Relaxed crystal structures

Ag11CuV12F72 (C2/m), relaxed in r2SCAN:
{"group": "C2/m", "cell": {"a": 19.327, "b": 11.993, "c": 15.331, "beta": 127.13}, "sites": [["Ag", "2a", 0, 0, 0], ["Ag", "4e", 0.25, 0.25, 0], ["Ag", "4i", 0.167, 0, 0.6622], ["Ag", "4i", 0.3222, 0, 0.3179], ["Ag", "8j", 0.088, 0.245, 0.3373], ["Cu", "2b", 0, 0.5, 0], ["V", "4h", 0, 0.2571, 0.5], ["V", "4i", 0.0828, 0, 0.8325], ["V", "4i", 0.2523, 0, 0.5011], ["V", "4i", 0.4276, 0, 0.1684], ["V", "8j", 0.1598, 0.2612, 0.1565], ["F", "4i", 0.0616, 0, 0.7017], ["F", "4i", 0.1048, 0, 0.9644], ["F", "4i", 0.2232, 0, 0.3654], ["F", "4i", 0.279, 0, 0.6349], ["F", "4i", 0.4227, 0, 0.0425], ["F", "4i", 0.4317, 0, 0.2878], ["F", "8j", 0.0018, 0.1045, 0.7877], ["F", "8j", 0.0086, 0.3942, 0.2227], ["F", "8j", 0.0168, 0.2555, 0.6282], ["F", "8j", 0.078, 0.3684, 0.1095], ["F", "8j", 0.0797, 0.1565, 0.1154], ["F", "8j", 0.0814, 0.1515, 0.5494], ["F", "8j", 0.081, 0.3622, 0.5501], ["F", "8j", 0.137, 0.2556, 0.0255], ["F", "8j", 0.1552, 0.3951, 0.8918], ["F", "8j", 0.1626, 0.1059, 0.8776], ["F", "8j", 0.1697, 0.3939, 0.4604], ["F", "8j", 0.1717, 0.1046, 0.4612], ["F", "8j", 0.1839, 0.2634, 0.2892], ["F", "8j", 0.2381, 0.3683, 0.1982], ["F", "8j", 0.2414, 0.1566, 0.2033]]}

AgVF6 (C2/m), relaxed in HSE06:
{"group": "C2/m", "cell": {"a": 10.097, "b": 6.006, "c": 5.835, "beta": 125.18}, "sites": [["Ag", "2a", 0, 0, 0], ["V", "2d", 0, 0.5, 0.5], ["F", "4i", 0.294, 0, 0.3799], ["F", "8j", 0.0427, 0.2916, 0.7485]]}

Ag11CrV12F72 (C2/m), relaxed in r2SCAN:
{"group": "C2/m", "cell": {"a": 19.192, "b": 11.743, "c": 15.785, "beta": 126.13}, "sites": [["Ag", "2a", 0, 0, 0], ["Ag", "4e", 0.25, 0.25, 0], ["Ag", "4i", 0.1691, 0, 0.6663], ["Ag", "4i", 0.3188, 0, 0.3202], ["Ag", "8j", 0.0912, 0.2437, 0.3378], ["Cr", "2b", 0, 0.5, 0], ["V", "4h", 0, 0.2571, 0.5], ["V", "4i", 0.0819, 0, 0.8319], ["V", "4i", 0.2523, 0, 0.5034], ["V", "4i", 0.4295, 0, 0.1746], ["V", "8j", 0.1589, 0.262, 0.1519], ["F", "4i", 0.0645, 0, 0.7073], ["F", "4i", 0.1004, 0, 0.9576], ["F", "4i", 0.2231, 0, 0.3717], ["F", "4i", 0.278, 0, 0.6319], ["F", "4i", 0.4304, 0, 0.0506], ["F", "4i", 0.4317, 0, 0.2873], ["F", "8j", 0.0007, 0.1066, 0.7872], ["F", "8j", 0.0083, 0.2566, 0.619], ["F", "8j", 0.01, 0.3929, 0.2233], ["F", "8j", 0.0724, 0.3837, 0.0986], ["F", "8j", 0.0725, 0.165, 0.1069], ["F", "8j", 0.0815, 0.1495, 0.5523], ["F", "8j", 0.0813, 0.3646, 0.5535], ["F", "8j", 0.1403, 0.2583, 0.0262], ["F", "8j", 0.1527, 0.3947, 0.8891], ["F", "8j", 0.1615, 0.1082, 0.8763], ["F", "8j", 0.1696, 0.3921, 0.4612], ["F", "8j", 0.1725, 0.1074, 0.4657], ["F", "8j", 0.1761, 0.2694, 0.2774], ["F", "8j", 0.2347, 0.3743, 0.1931], ["F", "8j", 0.2377, 0.1522, 0.1984]]}

CaAg11V12F72 (C2/m), relaxed in r2SCAN:
{"group": "C2/m", "cell": {"a": 19.589, "b": 12.154, "c": 15.052, "beta": 127.74}, "sites": [["Ag", "2a", 0, 0, 0], ["Ag", "4e", 0.25, 0.25, 0], ["Ag", "4i", 0.1671, 0, 0.6657], ["Ag", "4i", 0.3318, 0, 0.3374], ["Ag", "8j", 0.0845, 0.2479, 0.3372], ["Ca", "2b", 0, 0.5, 0], ["V", "4h", 0, 0.2493, 0.5], ["V", "4i", 0.0832, 0, 0.833], ["V", "4i", 0.2502, 0, 0.5011], ["V", "4i", 0.4204, 0, 0.1743], ["V", "8j", 0.1662, 0.2505, 0.1656], ["F", "4i", 0.0597, 0, 0.6979], ["F", "4i", 0.1066, 0, 0.9683], ["F", "4i", 0.2217, 0, 0.3628], ["F", "4i", 0.2778, 0, 0.6384], ["F", "4i", 0.4048, 0, 0.0401], ["F", "4i", 0.4398, 0, 0.3063], ["F", "8j", 0.001, 0.3961, 0.221], ["F", "8j", 0.0033, 0.1037, 0.7877], ["F", "8j", 0.0252, 0.2494, 0.6361], ["F", "8j", 0.0794, 0.1453, 0.5436], ["F", "8j", 0.0798, 0.3531, 0.5443], ["F", "8j", 0.0819, 0.1531, 0.1169], ["F", "8j", 0.0869, 0.3621, 0.118], ["F", "8j", 0.1426, 0.252, 0.0302], ["F", "8j", 0.16, 0.396, 0.8782], ["F", "8j", 0.163, 0.1038, 0.8785], ["F", "8j", 0.1709, 0.1038, 0.4593], ["F", "8j", 0.1712, 0.396, 0.4584], ["F", "8j", 0.1879, 0.2527, 0.2997], ["F", "8j", 0.2427, 0.1436, 0.2088], ["F", "8j", 0.2471, 0.353, 0.2126]]}

Ag11ZnV12F72 (C2/m), relaxed in r2SCAN:
{"group": "C2/m", "cell": {"a": 19.266, "b": 11.841, "c": 15.619, "beta": 126.55}, "sites": [["Ag", "2a", 0, 0, 0], ["Ag", "4e", 0.25, 0.25, 0], ["Ag", "4i", 0.1674, 0, 0.6633], ["Ag", "4i", 0.3208, 0, 0.3185], ["Ag", "8j", 0.0886, 0.2437, 0.3374], ["Zn", "2b", 0, 0.5, 0], ["V", "4h", 0, 0.2573, 0.5], ["V", "4i", 0.0829, 0, 0.833], ["V", "4i", 0.2533, 0, 0.503], ["V", "4i", 0.4267, 0, 0.1719], ["V", "8j", 0.159, 0.2622, 0.1544], ["F", "4i", 0.0638, 0, 0.706], ["F", "4i", 0.1028, 0, 0.9609], ["F", "4i", 0.2252, 0, 0.3704], ["F", "4i", 0.2783, 0, 0.6329], ["F", "4i", 0.4234, 0, 0.0504], ["F", "4i", 0.4331, 0, 0.2899], ["F", "8j", 0.002, 0.1059, 0.7883], ["F", "8j", 0.0071, 0.3931, 0.2231], ["F", "8j", 0.0133, 0.2561, 0.6236], ["F", "8j", 0.0758, 0.1605, 0.1103], ["F", "8j", 0.0769, 0.3765, 0.1045], ["F", "8j", 0.0812, 0.1503, 0.5496], ["F", "8j", 0.0812, 0.3638, 0.5513], ["F", "8j", 0.1397, 0.2586, 0.0273], ["F", "8j", 0.1556, 0.3948, 0.8858], ["F", "8j", 0.1628, 0.1072, 0.8777], ["F", "8j", 0.1684, 0.3929, 0.4593], ["F", "8j", 0.1731, 0.1063, 0.4636], ["F", "8j", 0.1784, 0.2663, 0.2821], ["F", "8j", 0.2384, 0.1535, 0.2003], ["F", "8j", 0.2386, 0.3695, 0.1987]]}

LiAg11V12F72 (C2/m), relaxed in r2SCAN:
{"group": "C2/m", "cell": {"a": 19.34, "b": 11.948, "c": 15.403, "beta": 127.05}, "sites": [["Li", "2a", 0, 0, 0], ["Ag", "2b", 0, 0.5, 0], ["Ag", "4e", 0.25, 0.25, 0], ["Ag", "4i", 0.1771, 0, 0.6834], ["Ag", "4i", 0.3334, 0, 0.3379], ["Ag", "8j", 0.0866, 0.2551, 0.3371], ["V", "4h", 0, 0.243, 0.5], ["V", "4i", 0.0754, 0, 0.8323], ["V", "4i", 0.247, 0, 0.4987], ["V", "4i", 0.4169, 0, 0.1669], ["V", "8j", 0.1587, 0.2373, 0.1559], ["F", "4i", 0.0652, 0, 0.7088], ["F", "4i", 0.0812, 0, 0.9527], ["F", "4i", 0.222, 0, 0.3665], ["F", "4i", 0.2744, 0, 0.6327], ["F", "4i", 0.3953, 0, 0.0359], ["F", "4i", 0.4379, 0, 0.297], ["F", "8j", 0.0023, 0.395, 0.7885], ["F", "8j", 0.0054, 0.1062, 0.2222], ["F", "8j", 0.0178, 0.2448, 0.6282], ["F", "8j", 0.0783, 0.3421, 0.1135], ["F", "8j", 0.0799, 0.129, 0.1066], ["F", "8j", 0.0809, 0.1377, 0.5495], ["F", "8j", 0.081, 0.3492, 0.5476], ["F", "8j", 0.1396, 0.244, 0.0273], ["F", "8j", 0.158, 0.1043, 0.8862], ["F", "8j", 0.163, 0.3939, 0.8781], ["F", "8j", 0.1687, 0.1063, 0.4589], ["F", "8j", 0.1724, 0.3949, 0.4604], ["F", "8j", 0.1805, 0.2353, 0.2866], ["F", "8j", 0.2393, 0.3448, 0.2031], ["F", "8j", 0.241, 0.1341, 0.2018]]}

NaAg11V12F72 (C2/m), relaxed in r2SCAN:
{"group": "C2/m", "cell": {"a": 19.643, "b": 12.221, "c": 14.828, "beta": 128.22}, "sites": [["Na", "2a", 0, 0, 0], ["Ag", "2b", 0, 0.5, 0], ["Ag", "4e", 0.25, 0.25, 0], ["Ag", "4i", 0.1687, 0, 0.6691], ["Ag", "4i", 0.3333, 0, 0.3348], ["Ag", "8j", 0.0837, 0.2511, 0.3355], ["V", "4h", 0, 0.249, 0.5], ["V", "4i", 0.0817, 0, 0.8316], ["V", "4i", 0.2497, 0, 0.5001], ["V", "4i", 0.4166, 0, 0.1668], ["V", "8j", 0.165, 0.2474, 0.1648], ["F", "4i", 0.0576, 0, 0.6937], ["F", "4i", 0.1035, 0, 0.9674], ["F", "4i", 0.2221, 0, 0.3603], ["F", "4i", 0.278, 0, 0.6403], ["F", "4i", 0.3907, 0, 0.0278], ["F", "4i", 0.4426, 0, 0.3056], ["F", "8j", 0.0015, 0.1034, 0.7839], ["F", "8j", 0.0036, 0.3969, 0.7884], ["F", "8j", 0.027, 0.2494, 0.6394], ["F", "8j", 0.0796, 0.1459, 0.5445], ["F", "8j", 0.0795, 0.3524, 0.5439], ["F", "8j", 0.0845, 0.3494, 0.1198], ["F", "8j", 0.0872, 0.1419, 0.1179], ["F", "8j", 0.1404, 0.2494, 0.0267], ["F", "8j", 0.1619, 0.1029, 0.8784], ["F", "8j", 0.163, 0.3967, 0.8782], ["F", "8j", 0.1707, 0.1034, 0.4573], ["F", "8j", 0.1707, 0.3969, 0.4567], ["F", "8j", 0.1904, 0.2468, 0.3032], ["F", "8j", 0.244, 0.3523, 0.2099], ["F", "8j", 0.2469, 0.1467, 0.2115]]}

KAg11V12F72 (C2/m), relaxed in r2SCAN:
{"group": "C2/m", "cell": {"a": 19.841, "b": 12.418, "c": 14.407, "beta": 129.08}, "sites": [["K", "2a", 0, 0, 0], ["Ag", "2b", 0, 0.5, 0], ["Ag", "4e", 0.25, 0.25, 0], ["Ag", "4i", 0.1521, 0, 0.6431], ["Ag", "4i", 0.3258, 0, 0.316], ["Ag", "8j", 0.0818, 0.2488, 0.3293], ["V", "4h", 0, 0.2612, 0.5], ["V", "4i", 0.0876, 0, 0.835], ["V", "4i", 0.2494, 0, 0.495], ["V", "4i", 0.4159, 0, 0.165], ["V", "8j", 0.1739, 0.262, 0.1768], ["F", "4i", 0.0474, 0, 0.6835], ["F", "4i", 0.1296, 0, 0.9864], ["F", "4i", 0.2219, 0, 0.3502], ["F", "4i", 0.2744, 0, 0.6373], ["F", "4i", 0.3864, 0, 0.0198], ["F", "4i", 0.4455, 0, 0.3105], ["F", "8j", 0.0052, 0.3979, 0.7901], ["F", "8j", 0.0098, 0.1009, 0.8], ["F", "8j", 0.0303, 0.2576, 0.646], ["F", "8j", 0.0781, 0.3626, 0.543], ["F", "8j", 0.0797, 0.1594, 0.5443], ["F", "8j", 0.0896, 0.3572, 0.1281], ["F", "8j", 0.0998, 0.1558, 0.1363], ["F", "8j", 0.1433, 0.2583, 0.0301], ["F", "8j", 0.1628, 0.1029, 0.869], ["F", "8j", 0.1639, 0.3991, 0.8795], ["F", "8j", 0.168, 0.1008, 0.446], ["F", "8j", 0.1719, 0.3978, 0.4576], ["F", "8j", 0.2035, 0.2623, 0.3221], ["F", "8j", 0.242, 0.3332, 0.7755], ["F", "8j", 0.2465, 0.3697, 0.2153]]}

TlAg11V12F72 (C2/m), relaxed in r2SCAN:
{"group": "C2/m", "cell": {"a": 19.881, "b": 12.479, "c": 14.337, "beta": 129.33}, "sites": [["Tl", "2a", 0, 0, 0], ["Ag", "2b", 0, 0.5, 0], ["Ag", "4e", 0.25, 0.25, 0], ["Ag", "4i", 0.149, 0, 0.6346], ["Ag", "4i", 0.325, 0, 0.3124], ["Ag", "8j", 0.0818, 0.249, 0.3276], ["V", "4h", 0, 0.2634, 0.5], ["V", "4i", 0.0899, 0, 0.8347], ["V", "4i", 0.249, 0, 0.4925], ["V", "4i", 0.4158, 0, 0.1645], ["V", "8j", 0.1759, 0.2657, 0.1808], ["F", "4i", 0.0485, 0, 0.6816], ["F", "4i", 0.1346, 0, 0.9887], ["F", "4i", 0.2214, 0, 0.3468], ["F", "4i", 0.2733, 0, 0.6351], ["F", "4i", 0.3849, 0, 0.0177], ["F", "4i", 0.4465, 0, 0.3115], ["F", "8j", 0.0056, 0.3983, 0.791], ["F", "8j", 0.0124, 0.1001, 0.8008], ["F", "8j", 0.0307, 0.2596, 0.6472], ["F", "8j", 0.0782, 0.3641, 0.5438], ["F", "8j", 0.0797, 0.162, 0.5441], ["F", "8j", 0.0933, 0.3629, 0.1331], ["F", "8j", 0.0995, 0.1638, 0.144], ["F", "8j", 0.1425, 0.2594, 0.0317], ["F", "8j", 0.1641, 0.3995, 0.8795], ["F", "8j", 0.1645, 0.103, 0.8683], ["F", "8j", 0.1671, 0.1001, 0.4422], ["F", "8j", 0.1723, 0.3983, 0.4588], ["F", "8j", 0.2086, 0.2667, 0.3287], ["F", "8j", 0.2432, 0.3327, 0.775], ["F", "8j", 0.2495, 0.3709, 0.2188]]}

NaVF6 (C2/m), relaxed in r2SCAN:
{"group": "C2/m", "cell": {"a": 9.583, "b": 5.744, "c": 5.525, "beta": 125.06}, "sites": [["Na", "2a", 0, 0, 0], ["V", "2d", 0, 0.5, 0.5], ["F", "4i", 0.2827, 0, 0.3766], ["F", "8j", 0.0464, 0.281, 0.7642]]}
